Relaxed structures: R-3m CuAlO2(01-12) on F-43m GaAs(100)

2 cells of CuAlO2(01-12) on 2 of GaAs(100), with [01-1-1] along [001]; the film is strained by −0.3% and −3.9% in the plane and +2.1% along its normal. The learned potential PET-MAD placed the film on the substrate, for up to three pairs of terminations. DFT then relaxed up to 6 Å on each side of the interface, with the rest of the substrate held and the rest of the film rigid, and the same atoms of each slab alone.

The interface (16 Al, 16 As, 16 Cu, 16 Ga and 32 O atoms), relaxed in r2SCAN+rVV10:
96
Lattice="3.9949 3.9949 0 -3.9949 3.9949 0 0 0 53.76" pbc="T T F"
Ga -3.994 3.994 6.629
As -0.006 2.286 6.724
As -0.003 5.702 6.724
Ga 1.994 1.995 8.232
Ga 1.993 5.991 8.231
As -2 3.992 9.679
As 1.999 3.991 9.678
Ga 0 0 11.087
Ga 0 3.995 11.087
As 0 1.998 12.499
As 0 5.992 12.499
Ga -1.998 1.998 13.911
Ga 1.998 1.998 13.911
As -1.998 3.995 15.324
As 1.997 3.995 15.324
Ga 0 0 16.736
Ga 0 3.995 16.736
As 0 1.998 18.149
As 0 5.992 18.149
Ga -1.998 1.998 19.561
Ga 1.998 1.998 19.561
As -1.998 3.995 20.974
As 1.997 3.995 20.974
Ga 0.001 0.001 22.397
Ga 0 4.001 22.369
As 0.022 2.023 23.784
As -0.019 5.976 23.793
Ga 2.006 5.975 25.163
Ga 1.993 2.02 25.258
As -2.27 3.936 26.677
As 2.316 4.061 26.701
Ga 0.025 4.035 27.106
O 1.78 1.889 29.115
O -0.163 3.875 29.094
Cu 3.01 3.143 29.611
Al -1.93 4.185 29.648
Cu 1.07 5.104 29.733
Al 0.155 2.188 29.786
O 0.259 0.354 30.23
O -1.687 2.369 30.2
O -1.567 4.5 31.497
O 0.436 2.513 31.561
Al 0.654 0.718 32.089
Al -1.348 2.738 32.09
Cu 1.666 3.738 32.112
Cu -0.342 5.732 32.063
O 2.883 4.962 32.675
O 0.881 6.947 32.671
O 1.05 1.12 33.92
O -0.953 3.125 33.922
Al -0.727 1.349 34.503
Cu 2.272 2.346 34.503
Al -2.724 3.346 34.503
Cu 0.274 4.344 34.503
O 3.482 3.567 35.062
O 1.484 5.564 35.062
O -0.405 1.664 36.351
O -2.403 3.662 36.351
Cu 0.809 2.881 36.91
Al 3.803 3.881 36.91
Cu -1.189 4.878 36.91
Al 1.806 5.878 36.91
O 2.019 4.101 37.469
O 0.021 6.099 37.469
O 0.13 0.202 38.758
O -1.868 2.199 38.758
Cu 1.343 1.418 39.317
Cu -0.654 3.416 39.317
Al 2.34 4.416 39.317
Al 0.343 6.413 39.317
O 2.554 2.638 39.876
O 0.556 4.636 39.876
O 2.662 4.731 41.165
O 0.664 6.729 41.165
Cu -0.119 1.953 41.723
Al 2.875 2.953 41.724
Cu -2.117 3.95 41.723
Al 0.878 4.95 41.724
O 1.103 3.179 42.296
O -0.895 5.176 42.296
O 3.252 3.329 43.553
O 1.255 5.327 43.553
Cu 0.477 0.551 44.115
Cu -1.52 2.548 44.115
Al 1.489 3.565 44.142
Al -0.508 5.562 44.142
O 1.699 1.777 44.668
O -0.299 3.774 44.668
O 1.829 3.905 46.036
O -0.169 5.902 46.036
Al 1.949 2.026 46.488
Al -0.049 4.024 46.488
Cu -0.919 1.153 46.566
Cu -2.917 3.151 46.566
O 0.309 2.384 47.144
O -1.688 4.381 47.144

The strained slab of R-3m CuAlO2(01-12) alone (16 Al, 16 Cu and 32 O atoms), relaxed in r2SCAN+rVV10:
64
Lattice="3.9949 3.9949 0 -3.9949 3.9949 0 0 0 32" pbc="T T F"
O 1.817 1.896 6.968
O -0.18 3.893 6.968
Al 0.178 2.255 7.625
Cu 3.043 3.122 7.557
Al -1.819 4.252 7.625
Cu 1.046 5.119 7.557
O 0.295 0.374 8.074
O -1.703 2.371 8.074
O 0.43 2.506 9.436
O -1.568 4.504 9.436
Al 0.639 0.718 9.967
Al -1.359 2.716 9.967
Cu 1.653 3.729 9.999
Cu -0.345 5.726 10
O 2.873 4.951 10.555
O 0.876 6.948 10.555
O 1.034 1.113 11.808
O -0.964 3.111 11.808
Al -0.74 1.338 12.389
Cu 2.258 2.336 12.388
Al -2.737 3.336 12.389
Cu 0.261 4.333 12.388
O 3.468 3.556 12.947
O 1.471 5.554 12.947
O -0.419 1.654 14.237
O -2.416 3.651 14.237
Cu 0.795 2.871 14.795
Al 3.79 3.871 14.795
Cu -1.202 4.868 14.795
Al 1.792 5.868 14.795
O 2.005 4.091 15.354
O 0.008 6.088 15.354
O 0.116 0.191 16.643
O -1.881 2.189 16.643
Cu 1.33 1.408 17.202
Cu -0.667 3.405 17.202
Al 2.327 4.405 17.202
Al 0.33 6.403 17.202
O 2.54 2.628 17.761
O 0.543 4.626 17.761
O 2.648 4.721 19.05
O 0.651 6.718 19.05
Cu -0.133 1.943 19.609
Al 2.862 2.943 19.609
Cu -2.13 3.94 19.609
Al 0.864 4.94 19.609
O 1.089 3.168 20.181
O -0.908 5.166 20.181
O 3.239 3.319 21.439
O 1.242 5.317 21.439
Cu 0.464 0.54 22
Cu -1.533 2.538 22
Al 1.476 3.555 22.027
Al -0.522 5.552 22.027
O 1.685 1.766 22.553
O -0.312 3.764 22.553
O 1.816 3.894 23.922
O -0.182 5.892 23.922
Al 1.935 2.016 24.374
Al -0.062 4.013 24.374
Cu -0.933 1.143 24.451
Cu -2.93 3.14 24.451
O 0.296 2.374 25.029
O -1.702 4.371 25.029

The interface (16 Al, 16 As, 16 Cu, 16 Ga and 32 O atoms), relaxed in r2SCAN+rVV10:
96
Lattice="3.9949 3.9949 0 -3.9949 3.9949 0 0 0 56" pbc="T T F"
As 0.002 5.972 6.631
Ga -1.498 5.989 8.417
Ga 1.494 5.989 8.423
As -1.999 3.994 9.743
As 1.998 3.991 9.744
Ga 0 0.022 11.176
Ga -0.001 3.974 11.175
As 0 1.998 12.591
As 0 5.992 12.591
Ga -1.998 1.998 14.004
Ga 1.998 1.998 14.004
As -1.998 3.995 15.416
As 1.997 3.995 15.416
Ga 0 0 16.828
Ga 0 3.995 16.828
As 0 1.998 18.241
As 0 5.992 18.241
Ga -1.998 1.998 19.653
Ga 1.998 1.998 19.653
As -1.998 3.995 21.066
As 1.997 3.995 21.066
Ga 0 0 22.478
Ga 0 3.995 22.478
As -0.007 2 23.897
As 0.009 5.995 23.882
Ga -2.012 2.011 25.32
Ga -1.981 6.005 25.284
As -1.956 4.025 26.729
As 2.03 3.992 26.731
Ga 0.038 0.495 28.031
Ga 0.044 3.485 28.05
As -0.381 1.966 29.798
O 0.822 4.752 31.284
O -1.129 6.752 31.294
Cu -1.935 2.014 31.849
Al 1.165 3.06 31.867
Cu -3.89 3.978 31.886
Al -0.79 5.119 31.988
O -0.695 3.249 32.476
O -2.644 5.215 32.464
O 1.486 3.392 33.726
O -0.495 5.403 33.784
Al -0.287 3.605 34.308
Cu 2.709 4.616 34.31
Al -2.292 5.613 34.308
Cu 0.727 6.625 34.339
O -0.063 1.841 34.901
O -2.051 3.849 34.909
O 0.111 4.006 36.148
O -1.892 6.01 36.148
Al 0.332 2.236 36.729
Al -1.666 4.234 36.729
Cu 1.332 5.231 36.729
Cu -0.665 7.229 36.729
O -1.453 2.457 37.288
O -3.45 4.454 37.288
O 0.653 2.552 38.577
O -1.344 4.549 38.577
Al -1.131 2.771 39.136
Cu 1.867 3.768 39.136
Al -3.129 4.768 39.136
Cu -0.131 5.766 39.136
O -0.918 0.994 39.695
O -2.916 2.991 39.695
O -0.81 3.087 40.984
O -2.807 5.084 40.984
Al -0.597 1.308 41.543
Al -2.594 3.306 41.543
Cu 0.404 4.303 41.543
Cu -1.593 6.301 41.543
O 1.614 5.523 42.102
O -0.383 7.521 42.102
O -0.275 1.624 43.391
O -2.273 3.621 43.391
Cu 0.939 2.84 43.949
Cu -1.059 4.838 43.949
Al 1.936 5.838 43.95
Al -0.062 7.835 43.95
O 2.161 4.066 44.522
O 0.163 6.063 44.522
O -1.682 2.22 45.779
O -3.679 4.217 45.779
Cu -0.462 3.436 46.341
Cu -2.459 5.433 46.341
Al 2.547 4.452 46.368
Al 0.55 6.45 46.368
O 0.76 4.662 46.894
O -1.238 6.659 46.894
O 2.887 4.792 48.262
O 0.89 6.79 48.262
Al 1.009 4.911 48.714
Al -0.988 6.909 48.714
Cu 0.139 2.041 48.792
Cu -1.859 4.038 48.792
O 1.367 3.271 49.37
O -0.63 5.269 49.37
